Relaxed structures: Immm CsO(010) on I41/amd TbVO4(100)

3 cells of CsO(010) on 2 of TbVO4(100), with [001] along [010]; the film is strained by −2.0% and −4.8% in the plane and +2.6% along its normal. The learned potential PET-MAD placed the film on the substrate, for up to three pairs of terminations. DFT then relaxed up to 6 Å on each side of the interface, with the rest of the substrate held and the rest of the film rigid, and the same atoms of each slab alone.

The interface (36 Cs, 132 O, 24 Tb and 24 V atoms), relaxed in r2SCAN+rVV10:
216
Lattice="0 7.1275 0 -12.5857 0 0 0 0 53.76" pbc="T T F"
O -6.7 0 7.046
O -0.407 0 7.046
O -7.455 3.56 7.046
O -1.162 3.56 7.046
O -9 1.299 8.18
O -2.707 1.299 8.18
O -11.447 2.259 8.178
O -5.154 2.259 8.178
V -6.297 3.562 8.231
V -0.004 3.562 8.231
O -11.448 4.865 8.173
O -5.155 4.865 8.173
O -8.997 5.822 8.177
O -2.704 5.822 8.177
V -7.857 7.125 8.233
V -1.564 7.125 8.233
Tb -9.395 3.56 8.368
Tb -3.102 3.56 8.368
Tb -11.053 7.125 8.367
Tb -4.76 7.125 8.367
O -7.361 3.563 9.607
O -1.068 3.563 9.607
O -6.793 7.122 9.609
O -0.5 7.122 9.609
O -9.905 3.564 10.54
O -3.613 3.564 10.54
O -10.543 7.124 10.542
O -4.25 7.124 10.542
V -11.012 3.563 11.849
Tb -7.855 3.563 11.829
V -4.72 3.563 11.849
Tb -1.562 3.563 11.829
Tb -6.301 7.127 11.831
Tb -0.008 7.127 11.831
V -9.437 0 11.85
V -3.144 0 11.85
O -8.35 1.311 11.856
O -2.057 1.311 11.856
O -12.098 2.252 11.856
O -5.805 2.252 11.856
O -12.102 4.873 11.857
O -5.809 4.873 11.857
O -8.35 5.816 11.861
O -2.057 5.816 11.861
O -10.533 0 13.152
O -4.24 0 13.152
O -9.919 3.564 13.152
O -3.626 3.564 13.152
O -6.773 0 14.087
O -0.48 0 14.087
O -7.386 3.564 14.087
O -1.093 3.564 14.087
Tb -11.012 0 15.402
V -7.866 0 15.402
Tb -4.72 0 15.402
V -1.573 0 15.402
O -8.959 1.314 15.402
O -2.667 1.314 15.402
O -11.492 2.249 15.402
O -5.199 2.249 15.402
Tb -9.439 3.564 15.402
V -6.293 3.564 15.402
Tb -3.146 3.564 15.402
V 0 3.564 15.402
O -11.492 4.878 15.402
O -5.199 4.878 15.402
O -8.959 5.813 15.402
O -2.667 5.813 15.402
O -6.773 0 16.716
O -0.48 0 16.716
O -7.386 3.564 16.716
O -1.093 3.564 16.716
O -10.533 0 17.651
O -4.24 0 17.651
O -9.919 3.564 17.651
O -3.626 3.564 17.651
V -9.439 0 18.965
Tb -6.293 0 18.965
V -3.146 0 18.965
Tb 0 0 18.965
O -8.346 1.314 18.965
O -2.053 1.314 18.965
O -12.106 2.249 18.965
O -5.813 2.249 18.965
V -11.012 3.564 18.965
Tb -7.866 3.564 18.965
V -4.72 3.564 18.965
Tb -1.573 3.564 18.965
O -12.106 4.878 18.965
O -5.813 4.878 18.965
O -8.346 5.813 18.965
O -2.053 5.813 18.965
O -10.533 0 20.28
O -4.24 0 20.28
O -9.919 3.564 20.28
O -3.626 3.564 20.28
O -6.773 0 21.215
O -0.48 0 21.215
O -7.386 3.564 21.215
O -1.093 3.564 21.215
O -8.956 1.305 22.522
O -2.654 1.306 22.504
O -11.484 2.245 22.55
O -5.21 2.251 22.544
V -12.584 3.561 22.539
V -6.308 3.564 22.542
Tb -3.137 3.563 22.527
O -5.207 4.875 22.537
O -8.959 5.817 22.51
O -2.652 5.819 22.497
Tb -10.998 7.124 22.53
V -7.874 7.123 22.505
Tb -4.715 7.126 22.504
V -1.572 7.127 22.512
Tb -9.449 3.561 22.574
O -11.483 4.875 22.552
O -6.765 7.112 23.812
O -0.454 7.123 23.828
O -7.402 3.572 23.852
O -1.048 3.56 23.861
O -3.541 3.583 24.747
O -4.167 7.104 24.733
O -10.478 7.101 24.83
O -9.912 3.544 24.862
O -5.817 2.207 25.887
Tb -6.285 7.119 25.936
V -4.743 3.548 25.966
O -5.812 4.899 25.971
Tb -12.569 7.117 25.962
V -3.169 7.119 26.118
O -2.039 1.275 26.218
O -12.108 2.22 26.241
Tb -7.807 3.545 26.246
V -10.997 3.551 26.187
O -12.098 4.886 26.222
O -2.037 5.837 26.244
V -9.458 7.103 26.218
O -8.325 1.271 26.309
Tb -1.619 3.557 26.263
O -8.312 5.82 26.342
O -4.37 0.013 27.323
O -3.772 3.516 27.314
O -9.939 3.561 27.49
O -10.593 7.121 27.464
O -6.957 3.459 28.257
O -1.339 3.567 28.393
Cs -4.306 5.286 29.52
Cs -8.681 1.621 29.554
Cs -3.89 1.749 29.578
O -6.439 3.278 29.616
Cs -12.088 5.252 29.62
Cs -12.408 1.647 29.674
O -1.897 3.747 29.729
Cs -8.477 5.229 29.772
O -10.469 3.315 30.871
O -11.729 3.368 31.653
O -3.783 6.894 32.069
O -7.868 6.778 32.175
O -12.147 6.899 32.194
Cs -1.59 5.045 32.699
Cs -5.872 1.538 32.828
Cs -1.6 1.568 32.934
Cs -5.789 5.051 32.959
Cs -10.039 1.511 33.069
Cs -10.063 5.085 33.135
O -3.764 6.897 33.564
O -12.233 6.867 33.679
O -7.756 6.856 33.661
O -10.021 3.25 35.454
O -5.826 3.25 35.454
O -1.63 3.25 35.454
Cs -12.119 1.438 36.205
Cs -7.924 1.438 36.205
Cs -3.729 1.438 36.205
Cs -12.119 5.061 36.205
Cs -7.924 5.061 36.205
Cs -3.729 5.061 36.205
O -10.021 3.249 36.956
O -5.825 3.249 36.956
O -1.63 3.249 36.956
O -12.118 6.814 38.727
O -7.923 6.814 38.727
O -3.728 6.814 38.727
Cs -10.022 1.497 39.479
Cs -5.826 1.497 39.479
Cs -1.631 1.497 39.479
Cs -10.021 5.002 39.478
Cs -5.826 5.002 39.478
Cs -1.631 5.002 39.478
O -12.118 6.813 40.23
O -7.923 6.813 40.23
O -3.728 6.813 40.23
O -10.021 3.25 42.001
O -5.826 3.25 42.001
O -1.63 3.25 42.001
Cs -12.118 1.45 42.721
Cs -7.923 1.45 42.721
Cs -3.728 1.45 42.721
Cs -12.123 5.056 42.725
Cs -7.928 5.056 42.725
Cs -3.733 5.056 42.725
O -10.023 3.25 43.508
O -5.827 3.25 43.508
O -1.632 3.25 43.508
O -12.121 6.811 45.125
O -7.926 6.811 45.125
O -3.731 6.811 45.125
Cs -10.029 1.448 46.047
Cs -5.834 1.448 46.047
Cs -1.638 1.448 46.047
Cs -10.021 5.06 46.058
Cs -5.826 5.06 46.058
Cs -1.631 5.06 46.058
O -12.122 6.821 46.626
O -7.927 6.821 46.626
O -3.732 6.821 46.626

The strained slab of Immm CsO(010) alone (36 Cs and 36 O atoms), relaxed in r2SCAN+rVV10:
72
Lattice="0 7.1275 0 -12.5857 0 0 0 0 30.72" pbc="T T F"
O -9.996 3.239 6.552
O -5.801 3.239 6.552
O -1.606 3.239 6.552
Cs -12.092 1.478 7.15
Cs -7.897 1.478 7.15
Cs -3.702 1.478 7.15
Cs -12.096 4.998 7.153
Cs -7.9 4.998 7.153
Cs -3.705 4.998 7.153
O -9.996 3.236 8.045
O -5.801 3.236 8.045
O -1.606 3.236 8.045
O -12.089 6.799 9.671
O -7.894 6.799 9.671
O -3.699 6.799 9.671
Cs -9.992 1.476 10.475
Cs -5.797 1.476 10.475
Cs -1.602 1.476 10.475
Cs -9.991 4.999 10.477
Cs -5.795 4.999 10.477
Cs -1.6 4.999 10.477
O -12.089 6.801 11.168
O -7.894 6.801 11.168
O -3.699 6.801 11.168
O -9.986 3.232 12.988
O -5.791 3.232 12.988
O -1.596 3.232 12.988
Cs -12.085 1.42 13.739
Cs -7.889 1.42 13.739
Cs -3.694 1.42 13.739
Cs -12.085 5.043 13.739
Cs -7.89 5.043 13.739
Cs -3.695 5.043 13.739
O -9.986 3.231 14.49
O -5.791 3.231 14.49
O -1.596 3.231 14.49
O -12.084 6.795 16.261
O -7.889 6.795 16.261
O -3.694 6.795 16.261
Cs -9.987 1.479 17.013
Cs -5.792 1.479 17.013
Cs -1.597 1.479 17.013
Cs -9.987 4.984 17.012
Cs -5.792 4.984 17.012
Cs -1.597 4.984 17.012
O -12.084 6.795 17.764
O -7.889 6.795 17.764
O -3.693 6.795 17.764
O -9.986 3.232 19.535
O -5.791 3.232 19.535
O -1.596 3.232 19.535
Cs -12.084 1.432 20.255
Cs -7.889 1.432 20.255
Cs -3.693 1.432 20.255
Cs -12.089 5.037 20.259
Cs -7.894 5.037 20.259
Cs -3.699 5.037 20.259
O -9.988 3.232 21.042
O -5.793 3.232 21.042
O -1.598 3.232 21.042
O -12.087 6.793 22.659
O -7.892 6.793 22.659
O -3.696 6.793 22.659
Cs -9.995 1.43 23.581
Cs -5.799 1.43 23.581
Cs -1.604 1.43 23.581
Cs -9.987 5.042 23.592
Cs -5.792 5.042 23.592
Cs -1.597 5.042 23.592
O -12.088 6.802 24.16
O -7.893 6.802 24.16
O -3.698 6.802 24.16
